Relaxed point defects in Be2Sn2AsP3 (C2)

Each is one defect in a periodic cell, named by the atoms that it adds and removes. Nearby atoms may have rearranged, and its site needn't be the most stable one. Unless it was free, the lattice is the bulk crystal's, which may come from another functional.

Ga in place of one Sn atom (As6Be12GaP18Sn11, charge +1), relaxed in r2SCAN:
48
Lattice="-3.7051 8.1886 -4.8901 3.7051 8.1886 4.8901 4.8297 0 -9.7909" pbc="T T T"
Be 1.775 8.227 -12.748
P 2.501 4.135 -11.22
P 2.512 9.62 -11.216
As 4.832 6.511 -9.758
As 4.808 12.033 -9.769
Sn 2.91 2.684 -9.186
Sn 3.006 8.265 -9.172
Sn 2.983 13.73 -9.117
P 1.12 6.795 -8.313
P 1.077 12.319 -8.323
Be 5.82 5.626 -7.987
Be 5.502 10.942 -7.891
Be -0.524 7.988 -7.608
P 3.642 9.879 -7.378
P 3.641 15.366 -7.325
P 3.129 3.724 -6.897
Be 1.807 10.93 -6.812
Be 1.652 5.344 -6.704
P 0.097 9.598 -6.354
P 6.222 6.877 -6.331
Sn 4.194 8.199 -5.621
As 2.486 1.753 -5.535
Sn 4.257 13.712 -5.527
Ga 4.685 2.842 -5.342
As 2.385 6.493 -4.91
As 2.426 11.986 -4.909
Sn 0.519 2.919 -4.304
Sn 0.574 8.237 -4.252
Sn 0.613 13.72 -4.308
P 4.652 9.502 -3.561
P -1.373 6.881 -3.4
P -1.3 12.279 -3.434
Be 3.086 5.467 -3.008
Be 3.019 10.896 -3.02
P 1.199 15.39 -2.509
P 1.222 4.448 -2.442
P 1.209 9.852 -2.437
Be 5.485 8.245 -2.026
Be -0.628 5.455 -1.882
Be -0.603 10.904 -1.864
P 3.81 6.903 -1.468
P 3.586 12.368 -1.487
Sn 1.841 2.797 -0.648
Sn 1.867 8.255 -0.613
Sn 1.75 13.792 -0.609
As 0.019 1.08 0.01
P 2.372 9.612 1.455
Be 3.09 8.244 2.983

Ga in place of one Sn atom (As16Be32GaP48Sn31, charge -1), relaxed in r2SCAN:
128
Lattice="4.8297 10.9181 -9.7909 -4.8297 10.9181 9.7909 14.6548 0 -4.9062" pbc="T T T"
P 18.265 9.88 -12.251
Be 16.438 10.944 -11.661
P 14.735 9.591 -11.266
Sn 12.804 10.984 -10.423
As 10.958 9.285 -9.794
Sn 15.22 8.261 -9.18
Sn 9.102 10.988 -9.167
Sn 15.278 13.688 -9.198
P 13.289 6.861 -8.342
P 7.161 9.604 -8.328
P 13.303 12.329 -8.348
Be 11.58 8.189 -7.896
Be 5.462 10.953 -7.865
Be 11.581 13.643 -7.896
P 15.847 4.412 -7.353
P 15.853 9.878 -7.365
P 15.851 15.326 -7.367
P 9.729 7.143 -7.348
P 9.719 12.604 -7.346
Be 14.006 5.463 -6.79
Be 7.89 8.201 -6.788
Be 14.01 10.923 -6.804
Be 7.856 13.636 -6.781
Be 14.015 16.379 -6.803
P 6.195 6.859 -6.365
P 12.314 9.586 -6.369
P 12.316 15.046 -6.374
P 12.324 4.116 -6.348
P 6.097 12.399 -6.343
Sn 10.393 5.52 -5.533
Sn 4.267 8.262 -5.523
Sn 10.38 10.979 -5.532
Ga 4.273 13.718 -5.526
Sn 10.381 16.439 -5.53
As 8.545 3.823 -4.898
As 2.425 6.556 -4.893
As 8.523 9.3 -4.892
As 2.536 12.083 -4.935
As 8.539 14.741 -4.9
Sn 6.689 5.53 -4.28
Sn 12.804 8.254 -4.282
Sn 6.66 11.035 -4.32
Sn 12.807 13.715 -4.287
Sn 6.642 16.406 -4.274
Sn 12.814 19.178 -4.276
Sn 12.826 2.818 -4.223
P 4.72 14.98 -3.535
P 10.878 1.403 -3.438
P 4.753 4.134 -3.439
P 10.878 6.853 -3.441
P 4.758 9.604 -3.441
P 10.874 12.323 -3.447
P 10.874 17.783 -3.446
Be 9.169 2.73 -2.997
Be 3.043 5.462 -2.993
Be 9.166 8.188 -3.007
Be 3.04 10.939 -3.036
Be 9.161 13.65 -3.003
Be 3.07 16.344 -3.003
Be 9.161 19.105 -2.997
P 7.313 1.684 -2.455
P 7.315 7.14 -2.454
P 13.435 9.868 -2.46
P 7.308 12.607 -2.462
P 13.435 15.33 -2.463
P 7.308 18.046 -2.468
Be 5.473 2.734 -1.893
Be 11.629 5.438 -1.908
Be 5.475 8.199 -1.902
Be 11.595 10.922 -1.904
Be 5.462 13.672 -1.93
Be 11.595 16.384 -1.901
Be 5.476 19.106 -1.896
P 3.778 1.398 -1.465
P 9.912 4.125 -1.475
P 3.78 6.862 -1.47
P 9.902 9.584 -1.478
P 3.781 12.315 -1.483
P 9.902 15.045 -1.475
P 3.783 17.764 -1.475
Sn 7.971 10.988 -0.652
Sn 1.846 2.792 -0.623
Sn 7.985 5.514 -0.639
Sn 1.839 8.253 -0.638
Sn 1.856 13.713 -0.642
Sn 7.969 16.443 -0.641
Sn 1.864 19.172 -0.626
As -0.001 1.094 0.006
As 6.13 3.825 0
As 0.007 6.543 0.017
As 6.128 9.285 -0.004
As 0.011 12.012 0
As 6.128 14.737 -0.009
As 0.013 17.47 -0.001
Sn 4.264 5.525 0.615
Sn 10.404 8.256 0.61
Sn 4.265 10.995 0.61
Sn 10.391 13.719 0.614
Sn 4.278 16.447 0.619
P 8.462 6.865 1.447
P 8.457 12.319 1.446
P 2.334 4.135 1.461
P 2.338 9.59 1.452
P 2.341 15.051 1.451
Be 0.604 5.439 1.928
Be 6.751 8.189 1.893
Be 0.63 10.917 1.899
Be 6.753 13.653 1.9
Be 0.633 16.378 1.899
P 4.899 7.142 2.437
P 11.019 9.87 2.438
P 4.901 12.6 2.439
P -1.184 4.341 2.55
Be 3.058 8.191 2.999
Be 9.179 10.925 2.996
Be 3.062 13.653 2.997
P 1.372 6.85 3.43
P 7.487 9.584 3.421
P 1.368 12.314 3.427
Sn -0.56 8.243 4.262
Sn 5.563 10.99 4.266
Sn -0.563 13.711 4.265
As -2.401 6.542 4.901
As 3.717 9.283 4.892
As -2.406 12.01 4.9
Sn 1.857 10.985 5.517
P -0.077 9.589 6.351
Be -1.785 10.917 6.8

In in place of one Sn atom (As6Be12InP18Sn11, charge +1), loosely relaxed in r2SCAN:
48
Lattice="-3.7051 8.1886 -4.8901 3.7051 8.1886 4.8901 4.8297 0 -9.7909" pbc="T T T"
Be 1.795 8.201 -12.77
P 2.65 9.513 -11.275
P 2.487 4.138 -11.234
In 1.085 11.053 -10.208
As 4.782 12.042 -9.77
As 4.849 6.475 -9.745
Sn 2.892 2.677 -9.213
Sn 3.026 8.222 -9.171
Sn 2.985 13.784 -9.087
P 1.102 6.808 -8.317
P 1.095 12.427 -8.19
Be 5.821 5.587 -7.967
Be 5.482 10.949 -7.896
Be -0.534 8.01 -7.619
P 3.629 9.873 -7.389
P 3.657 15.399 -7.301
P 3.069 3.746 -6.952
Be 1.812 10.941 -6.779
Be 1.609 5.357 -6.718
P 0.096 9.608 -6.354
P 6.217 6.873 -6.333
As 2.429 1.763 -5.564
Sn 4.181 8.184 -5.631
Sn 4.256 13.719 -5.522
As 2.373 6.485 -4.921
As 2.439 11.984 -4.882
Sn 0.492 2.925 -4.309
Sn 0.57 8.232 -4.261
Sn 0.614 13.724 -4.306
P 4.649 9.485 -3.583
P -1.368 6.858 -3.417
P -1.282 12.262 -3.431
Be 3.061 5.506 -2.986
Be 3.04 10.881 -3.017
P 1.19 15.397 -2.511
P 1.217 4.442 -2.441
P 1.242 9.837 -2.444
Be 5.471 8.247 -2.035
Be -0.631 5.443 -1.884
Be -0.553 10.891 -1.879
P 3.798 6.918 -1.454
P 3.564 12.363 -1.493
Sn 1.836 2.793 -0.646
Sn 1.862 8.253 -0.592
Sn 1.745 13.787 -0.623
As 0.016 1.078 0.008
P 2.349 9.624 1.466
Be 3.08 8.249 2.979

In in place of one Sn atom (As16Be32InP48Sn31, charge -1), relaxed in r2SCAN:
128
Lattice="4.8297 10.9181 -9.7909 -4.8297 10.9181 9.7909 14.6548 0 -4.9062" pbc="T T T"
P 18.265 9.88 -12.252
Be 16.42 10.927 -11.67
P 14.727 9.581 -11.273
Sn 12.807 10.986 -10.424
As 10.96 9.288 -9.792
Sn 15.225 8.266 -9.18
Sn 9.104 10.992 -9.165
Sn 15.262 13.691 -9.191
P 13.293 6.866 -8.341
P 7.169 9.592 -8.335
P 13.296 12.33 -8.343
Be 11.582 8.191 -7.894
Be 5.475 10.927 -7.882
Be 11.589 13.647 -7.898
P 15.852 4.414 -7.353
P 15.85 9.877 -7.353
P 9.742 12.608 -7.351
P 15.851 15.331 -7.365
P 9.73 7.145 -7.35
Be 14.01 5.465 -6.795
Be 7.893 8.199 -6.787
Be 14.009 10.927 -6.799
Be 7.89 13.633 -6.793
Be 14.014 16.382 -6.802
P 12.321 4.123 -6.364
P 6.196 6.862 -6.364
P 12.319 9.587 -6.366
P 6.206 12.318 -6.387
P 12.316 15.049 -6.373
Sn 10.393 5.523 -5.534
Sn 4.267 8.266 -5.524
Sn 10.383 10.981 -5.534
In 4.28 13.724 -5.53
Sn 10.379 16.44 -5.531
As 8.547 3.826 -4.897
As 2.428 6.56 -4.89
As 8.538 9.29 -4.89
As 2.446 12 -4.901
As 8.535 14.743 -4.899
Sn 6.694 5.534 -4.277
Sn 12.807 8.254 -4.278
Sn 6.681 11.017 -4.312
Sn 12.807 13.717 -4.286
Sn 6.656 16.425 -4.258
Sn 12.816 19.179 -4.277
Sn 12.82 2.827 -4.25
P 10.883 1.408 -3.438
P 4.758 4.136 -3.439
P 10.864 6.871 -3.447
P 4.761 9.605 -3.442
P 10.874 12.325 -3.447
P 4.743 15.055 -3.419
P 10.876 17.784 -3.447
Be 9.172 2.733 -2.997
Be 3.047 5.464 -2.992
Be 9.164 8.197 -3.005
Be 3.034 10.925 -3.011
Be 9.162 13.652 -3.002
Be 3.06 16.375 -2.982
Be 9.162 19.103 -2.999
P 7.317 1.687 -2.454
P 13.431 4.435 -2.459
P 7.318 7.146 -2.453
P 13.437 9.872 -2.458
P 7.308 12.611 -2.462
P 13.434 15.332 -2.461
P 7.316 18.06 -2.459
Be 5.476 2.737 -1.892
Be 11.606 5.469 -1.921
Be 5.477 8.202 -1.9
Be 11.596 10.925 -1.903
Be 5.473 13.679 -1.894
Be 11.596 16.388 -1.899
Be 5.479 19.114 -1.894
P 3.781 1.399 -1.465
P 9.913 4.127 -1.473
P 3.783 6.865 -1.47
P 9.903 9.588 -1.476
P 3.785 12.318 -1.476
P 9.904 15.047 -1.474
P 3.782 17.782 -1.466
Sn 7.971 10.991 -0.651
Sn 1.85 2.794 -0.623
Sn 7.984 5.518 -0.639
Sn 1.844 8.258 -0.638
Sn 1.857 13.717 -0.641
Sn 7.972 16.446 -0.639
Sn 1.862 19.174 -0.626
As 0.002 1.099 0.008
As 6.131 3.828 0
As 0.015 6.554 0.004
As 6.13 9.289 -0.002
As 0.013 12.016 0.003
As 6.138 14.739 0.012
As 0.014 17.472 -0.001
Sn 4.266 5.529 0.617
Sn 10.404 8.259 0.613
Sn 4.266 10.993 0.614
Sn 10.392 13.721 0.615
Sn 4.279 16.447 0.619
P 8.463 6.867 1.447
P 8.457 12.323 1.447
P 2.337 4.136 1.463
P 2.338 9.591 1.457
P 2.338 15.055 1.452
Be 0.615 5.462 1.905
Be 6.753 8.193 1.895
Be 0.632 10.921 1.903
Be 6.753 13.653 1.905
Be 0.631 16.382 1.901
P 4.901 7.146 2.438
P 11.02 9.875 2.439
P 4.901 12.603 2.441
Be 3.059 8.193 3.003
Be 9.182 10.93 2.996
Be 3.063 13.658 2.998
P 1.372 6.851 3.435
P 7.49 9.588 3.422
P 1.37 12.318 3.43
Sn -0.56 8.245 4.261
Sn 5.566 10.993 4.267
Sn -0.562 13.714 4.265
As -2.402 6.544 4.9
As 3.721 9.285 4.894
As -2.405 12.014 4.899
Sn 1.861 10.987 5.52
P -0.075 9.592 6.35
Be -1.783 10.921 6.799

B in place of one P atom (As6BBe12P17Sn12), loosely relaxed in r2SCAN:
48
Lattice="-3.7051 8.1886 -4.8901 3.7051 8.1886 4.8901 4.8297 0 -9.7909" pbc="T T T"
Be 1.83 8.282 -12.718
P 2.469 4.12 -11.24
B 2.109 9.333 -11.139
As 4.818 1.074 -9.772
As 4.789 6.557 -9.767
As 4.787 11.995 -9.77
Sn 2.911 8.318 -9.269
Sn 2.976 2.795 -9.145
Sn 2.948 13.737 -9.141
P 1.052 6.845 -8.303
Be 5.424 5.469 -7.879
Be -0.636 8.178 -7.899
Be 5.449 10.899 -7.874
P 3.606 9.848 -7.356
P 3.601 4.399 -7.312
P 3.633 15.351 -7.306
Be 1.778 5.461 -6.782
Be 1.78 10.919 -6.801
P 6.177 6.861 -6.356
P 0.067 9.582 -6.363
Sn 4.386 2.751 -5.552
Sn 4.248 8.264 -5.525
Sn 4.252 13.712 -5.497
As 2.435 1.098 -4.882
As 2.414 6.542 -4.881
As 2.394 11.993 -4.888
Sn 0.573 2.801 -4.27
Sn 0.543 8.229 -4.289
Sn 0.562 13.717 -4.266
P 4.738 4.124 -3.43
P -1.381 6.854 -3.409
P 4.752 9.578 -3.421
Be 3.05 5.451 -2.99
Be 3.059 10.921 -3
P 1.197 4.416 -2.44
P 1.19 9.829 -2.444
P 1.19 15.322 -2.443
Be -0.429 11.117 -1.98
Be -0.653 5.457 -1.875
Be 5.493 8.206 -1.87
P 3.768 6.857 -1.456
P 3.753 12.315 -1.465
Sn 1.831 2.776 -0.639
Sn 1.832 8.237 -0.585
Sn 1.84 13.722 -0.616
P 2.298 4.123 1.461
P 2.347 9.594 1.474
Be 3.052 8.193 3.008

B in place of one P atom (As6BBe12P17Sn12, charge +2), loosely relaxed in r2SCAN:
48
Lattice="-3.7051 8.1886 -4.8901 3.7051 8.1886 4.8901 4.8297 0 -9.7909" pbc="T T T"
Be 1.755 8.133 -12.905
P 2.383 9.742 -11.575
P 2.526 4.082 -11.112
As 4.678 6.597 -9.776
As 4.8 12.01 -9.769
Sn 2.834 8.43 -9.23
Sn 2.983 13.745 -9.129
Sn 3.273 2.751 -9.011
P 0.997 6.921 -8.368
Be 5.469 5.56 -7.885
Be -0.683 8.242 -7.92
Be 5.473 10.944 -7.833
B 5.063 3.302 -7.441
P 3.589 9.932 -7.349
P 3.637 15.332 -7.31
Be 1.745 10.911 -6.746
Be 1.42 5.753 -6.642
P 0.049 4.152 -6.356
P 0.069 9.558 -6.353
P 6.138 6.847 -6.339
Sn 4.281 8.345 -5.517
Sn 4.254 13.676 -5.5
Sn 4.137 3.164 -5.401
As 2.434 1.21 -4.918
As 2.468 6.568 -4.884
As 2.361 11.972 -4.859
Sn 0.548 8.246 -4.254
Sn 0.541 13.74 -4.306
Sn 0.512 2.841 -4.245
P -1.353 6.825 -3.429
P 4.842 9.648 -3.4
P 4.766 4.226 -3.274
Be 3.088 10.918 -2.99
Be 3.016 5.501 -2.947
P 1.223 9.871 -2.461
P 1.158 15.317 -2.503
P 1.18 4.422 -2.409
Be -0.682 5.446 -1.862
Be 5.509 8.235 -1.883
Be -0.617 10.911 -1.892
P 3.716 6.916 -1.444
Sn 1.775 2.68 -0.696
Sn 1.77 8.279 -0.597
Sn 1.796 13.733 -0.636
As -0.023 0.908 -0.146
P 2.079 3.98 1.49
P 2.304 9.6 1.46
Be 3.009 8.138 2.882

B in place of one P atom (As6BBe12P17Sn12, charge -1, atomic moments summing to 0.6 μB), relaxed in r2SCAN:
48
Lattice="-3.7051 8.1886 -4.8901 3.7051 8.1886 4.8901 4.8297 0 -9.7909" pbc="T T T"
Be 1.763 8.21 -12.804
P 2.464 9.602 -11.261
P 2.484 4.1 -11.222
As 4.777 1.113 -9.787
As 4.793 6.53 -9.756
Sn 2.955 8.279 -9.186
Sn 2.977 13.71 -9.161
Sn 3.022 2.944 -8.994
P 1.071 6.839 -8.322
Be -0.64 8.185 -7.904
Be 5.476 10.921 -7.886
Be 5.266 5.436 -7.801
B 3.623 4.359 -7.344
P 3.622 9.869 -7.344
P 3.622 15.334 -7.344
Be 1.978 5.435 -6.886
Be 1.769 10.921 -6.802
P 0.157 4.126 -6.388
P 6.173 6.839 -6.366
P 0.068 9.58 -6.358
Sn 4.222 2.944 -5.694
Sn 4.289 8.279 -5.502
Sn 4.267 13.71 -5.527
As 2.468 1.113 -4.901
As 2.451 6.53 -4.933
As 2.39 12.011 -4.89
Sn 0.586 2.783 -4.286
Sn 0.585 8.239 -4.283
Sn 0.51 13.704 -4.257
P 4.76 4.1 -3.466
P -1.352 6.853 -3.433
P 4.78 9.602 -3.427
Be 3.07 5.45 -3.014
Be 3.069 10.915 -2.997
P 1.207 4.405 -2.448
P 1.207 9.862 -2.448
P 1.207 15.323 -2.448
Be -0.656 5.45 -1.883
Be 5.481 8.21 -1.884
Be -0.655 10.915 -1.901
P 3.766 6.853 -1.465
Sn 1.829 2.783 -0.611
Sn 1.83 8.239 -0.614
Sn 1.905 13.703 -0.64
As 0.024 12.01 -0.008
P 2.257 4.126 1.491
P 2.347 9.581 1.461
Be 3.054 8.186 3.008

B in place of one P atom (As6BBe12P17Sn12, charge +1, atomic moments summing to 0.6 μB), loosely relaxed in r2SCAN:
48
Lattice="-3.7051 8.1886 -4.8901 3.7051 8.1886 4.8901 4.8297 0 -9.7909" pbc="T T T"
Be 1.769 8.201 -12.799
P 2.486 9.57 -11.258
P 2.491 4.103 -11.248
As 4.801 1.093 -9.78
As 4.825 6.509 -9.768
Sn 2.999 8.26 -9.172
Sn 2.992 13.696 -9.165
Sn 3.014 2.919 -9.078
P 1.077 6.831 -8.356
P 1.074 12.286 -8.32
Be 5.443 5.424 -7.862
Be -0.629 8.195 -7.911
Be 5.489 10.91 -7.894
B 3.993 4.141 -7.454
P 3.63 15.317 -7.351
P 3.64 9.861 -7.345
Be 1.781 10.901 -6.793
Be 1.595 5.56 -6.727
P 0.084 4.086 -6.362
P 6.204 6.819 -6.37
P 0.088 9.555 -6.368
Sn 4.284 2.905 -5.593
Sn 4.318 8.268 -5.528
Sn 4.262 13.69 -5.546
As 2.46 1.101 -4.916
As 2.491 6.498 -4.926
As 2.401 11.986 -4.894
Sn 0.593 2.776 -4.258
Sn 0.588 8.219 -4.298
Sn 0.553 13.711 -4.272
P -1.334 6.844 -3.436
P 4.786 9.597 -3.432
Be 3.085 5.431 -3.003
Be 3.065 10.902 -3.019
P 1.22 9.83 -2.467
P 1.219 15.321 -2.455
P 1.22 4.395 -2.443
Be -0.64 5.443 -1.883
Be 5.503 8.211 -1.903
Be -0.641 10.894 -1.895
P 3.775 6.848 -1.471
Sn 1.849 2.762 -0.632
Sn 1.851 8.239 -0.617
Sn 1.855 13.712 -0.626
As 0.019 11.98 -0.007
P 2.319 4.079 1.467
P 2.356 9.567 1.459
Be 3.059 8.192 2.999

B in place of one P atom (As16BBe32P47Sn32, charge -2), relaxed in r2SCAN:
128
Lattice="4.8297 10.9181 -9.7909 -4.8297 10.9181 9.7909 14.6548 0 -4.9062" pbc="T T T"
P 18.266 9.894 -12.252
Be 16.422 10.954 -11.675
P 14.735 9.593 -11.268
Sn 12.809 10.993 -10.427
As 10.954 9.293 -9.789
Sn 15.214 8.268 -9.174
Sn 9.091 10.997 -9.167
Sn 15.257 13.693 -9.208
P 13.292 6.863 -8.326
P 7.161 9.602 -8.326
P 13.299 12.331 -8.341
Be 11.58 8.195 -7.892
Be 5.461 10.962 -7.906
Be 11.585 13.652 -7.9
P 15.858 15.328 -7.378
P 15.85 4.412 -7.335
P 9.728 7.145 -7.347
P 9.731 12.612 -7.347
Be 13.995 5.453 -6.774
Be 7.892 8.201 -6.785
Be 14.014 10.919 -6.803
Be 7.869 13.643 -6.795
Be 14.021 16.381 -6.808
P 6.195 6.861 -6.362
P 12.321 9.586 -6.362
P 6.149 12.361 -6.365
P 12.32 15.052 -6.371
P 12.33 4.095 -6.335
Sn 4.184 13.927 -5.741
Sn 10.421 5.523 -5.537
Sn 4.268 8.275 -5.533
Sn 10.384 10.982 -5.537
Sn 10.381 16.446 -5.534
As 14.584 1.133 -4.894
As 8.557 3.823 -4.899
As 2.425 6.563 -4.887
As 8.532 9.291 -4.883
As 2.496 12.048 -4.909
As 8.528 14.75 -4.896
Sn 6.699 5.526 -4.276
Sn 12.807 8.228 -4.28
Sn 6.664 11.019 -4.314
Sn 12.806 13.716 -4.284
Sn 6.654 16.449 -4.27
Sn 12.809 19.192 -4.277
Sn 12.879 3.004 -4.069
P 4.744 15.024 -3.475
P 10.913 1.439 -3.441
P 4.754 4.139 -3.437
P 10.884 6.837 -3.431
P 4.763 9.594 -3.438
P 10.875 12.317 -3.443
P 10.878 17.783 -3.446
Be 9.184 2.721 -2.993
Be 3.041 5.465 -2.985
Be 9.182 8.177 -3.002
Be 3.053 10.935 -3.017
Be 9.165 13.654 -3.004
Be 3.066 16.376 -3.012
Be 9.168 19.118 -3.003
P 7.315 1.691 -2.453
B 13.444 4.457 -2.468
P 7.322 7.138 -2.451
P 1.209 9.881 -2.452
P 13.441 9.856 -2.46
P 7.316 12.601 -2.465
P 13.439 15.335 -2.461
P 7.322 18.066 -2.455
Be 11.776 5.345 -1.995
Be 5.471 2.733 -1.889
Be 5.477 8.187 -1.897
Be 11.602 10.91 -1.9
Be 5.474 13.66 -1.915
Be 11.595 16.385 -1.896
Be 5.478 19.115 -1.894
P 3.769 1.411 -1.463
P 9.945 4.13 -1.49
P 3.777 6.862 -1.461
P 9.909 9.575 -1.467
P 3.786 12.316 -1.472
P 9.9 15.049 -1.47
P 3.779 17.78 -1.477
Sn 1.816 2.779 -0.598
Sn 8.007 5.509 -0.647
Sn 1.816 8.234 -0.632
Sn 7.981 10.988 -0.646
Sn 1.859 13.723 -0.645
Sn 7.97 16.453 -0.629
Sn 1.86 19.189 -0.629
As 6.129 3.834 -0.002
As 6.134 9.284 -0.005
As 0.013 12.013 0.001
As 6.132 14.737 -0.003
As 0.007 17.479 -0.002
As 0 6.512 0.051
Sn 4.243 5.512 0.626
Sn 10.437 8.234 0.615
Sn 4.274 10.988 0.62
Sn 10.389 13.724 0.628
Sn 4.28 16.453 0.613
P 8.47 6.864 1.44
P 2.342 9.583 1.449
P 8.459 12.319 1.45
P 2.298 4.142 1.473
P 2.344 15.053 1.453
Be 6.758 8.188 1.892
Be 0.632 10.911 1.9
Be 6.759 13.659 1.912
Be 0.636 16.386 1.896
Be 0.455 5.362 1.998
P 4.905 7.14 2.432
P 11.015 9.882 2.439
P 4.907 12.6 2.445
Be 3.055 8.179 3
Be 9.177 10.932 3.013
Be 3.065 13.651 3.002
P 1.365 6.839 3.412
P 7.482 9.589 3.418
P 1.367 12.313 3.425
Sn -0.56 8.227 4.265
Sn 5.58 11.014 4.29
Sn -0.558 13.717 4.267
As -2.395 6.508 4.853
As 3.722 9.29 4.883
As -2.409 12.016 4.902
Sn 1.861 10.985 5.521
P -0.079 9.592 6.347
Be -1.784 10.924 6.806

Cu in place of one Be atom (As16Be31CuP48Sn32, charge -1), relaxed in r2SCAN:
128
Lattice="4.8297 10.9181 -9.7909 -4.8297 10.9181 9.7909 14.6548 0 -4.9062" pbc="T T T"
P 18.204 9.872 -12.239
Be 16.399 10.912 -11.689
P 14.717 9.586 -11.268
Sn 12.803 10.986 -10.425
As 10.963 9.285 -9.799
Sn 15.222 8.256 -9.184
Sn 9.099 10.97 -9.168
Sn 15.236 13.716 -9.18
P 13.291 6.867 -8.336
P 7.222 9.55 -8.329
P 13.294 12.33 -8.343
Be 11.587 8.2 -7.899
Cu 5.488 10.898 -7.852
Be 11.584 13.656 -7.896
P 15.861 4.428 -7.361
P 9.743 7.147 -7.352
P 15.857 9.875 -7.362
P 9.735 12.606 -7.357
P 15.853 15.339 -7.359
Be 14.012 5.461 -6.801
Be 7.91 8.181 -6.795
Be 14.015 10.924 -6.803
Be 7.906 13.676 -6.774
Be 14.014 16.389 -6.794
P 12.315 4.134 -6.369
P 6.188 6.875 -6.369
P 12.318 9.597 -6.369
P 12.319 15.055 -6.371
P 6.235 12.371 -6.334
Sn 10.393 5.531 -5.542
Sn 4.242 8.276 -5.548
Sn 10.377 10.989 -5.537
Sn 4.296 13.715 -5.518
Sn 10.384 16.45 -5.531
As 14.65 1.092 -4.947
As 8.542 3.832 -4.898
As 2.425 6.547 -4.888
As 8.532 9.29 -4.896
As 2.432 12.016 -4.903
As 8.552 14.75 -4.889
Sn 12.834 2.788 -4.299
Sn 6.681 5.541 -4.289
Sn 12.806 8.257 -4.285
Sn 6.683 11.02 -4.284
Sn 12.805 13.724 -4.282
Sn 6.689 16.444 -4.272
Sn 12.8 19.182 -4.257
P 4.759 9.599 -3.451
P 10.88 1.413 -3.447
P 4.757 4.137 -3.437
P 10.875 6.861 -3.447
P 10.877 12.321 -3.446
P 4.75 15.064 -3.429
P 10.868 17.775 -3.446
Be 9.17 2.736 -3.003
Be 3.047 5.468 -2.998
Be 9.169 8.198 -3.006
Be 3.052 10.926 -3.004
Be 9.171 13.653 -2.994
Be 3.052 16.384 -2.995
Be 9.164 19.106 -3.004
P 7.319 1.689 -2.453
P 13.44 4.404 -2.461
P 7.319 7.147 -2.46
P 13.438 9.875 -2.461
P 13.439 15.339 -2.462
P 7.318 18.062 -2.455
P 7.323 12.611 -2.446
Be 5.473 2.73 -1.894
Be 11.603 5.458 -1.907
Be 5.476 8.2 -1.906
Be 11.596 10.923 -1.898
Be 5.479 13.66 -1.894
Be 11.594 16.383 -1.897
Be 5.477 19.106 -1.896
P 3.778 1.404 -1.459
P 9.903 4.132 -1.474
P 3.785 6.862 -1.472
P 9.902 9.588 -1.473
P 3.783 12.323 -1.472
P 9.904 15.049 -1.473
P 3.785 17.77 -1.481
Sn 1.823 2.789 -0.641
Sn 7.973 5.532 -0.639
Sn 1.854 8.258 -0.635
Sn 7.977 10.998 -0.637
Sn 1.856 13.724 -0.634
Sn 7.974 16.447 -0.633
Sn 1.878 19.179 -0.614
As 6.127 3.829 -0.004
As 0.009 6.552 0.002
As 6.133 9.287 -0.01
As 0.008 12.016 0
As 6.125 14.745 0.002
As 0.007 17.487 0
Sn 4.266 5.529 0.62
Sn 10.402 8.266 0.622
Sn 4.277 10.991 0.615
Sn 10.389 13.723 0.618
Sn 4.275 16.456 0.617
P 2.338 4.129 1.449
P 8.464 6.869 1.447
P 8.456 12.327 1.448
P 2.342 9.595 1.456
P 2.339 15.061 1.455
Be 0.632 5.457 1.901
Be 6.755 8.199 1.892
Be 0.633 10.926 1.9
Be 6.751 13.658 1.898
Be 0.631 16.395 1.896
P 4.906 7.148 2.437
P 11.026 9.875 2.446
P 4.901 12.605 2.442
Be 3.062 8.19 2.998
Be 9.175 10.932 2.976
Be 3.062 13.659 2.998
P 1.366 6.856 3.427
P 7.49 9.583 3.424
P 1.367 12.322 3.427
Sn -0.561 8.257 4.266
Sn 5.568 10.988 4.261
Sn -0.564 13.723 4.264
As -2.408 6.552 4.896
As 3.714 9.285 4.889
As -2.408 12.016 4.903
Sn 1.859 10.989 5.517
P -0.076 9.595 6.355
Be -1.783 10.927 6.804
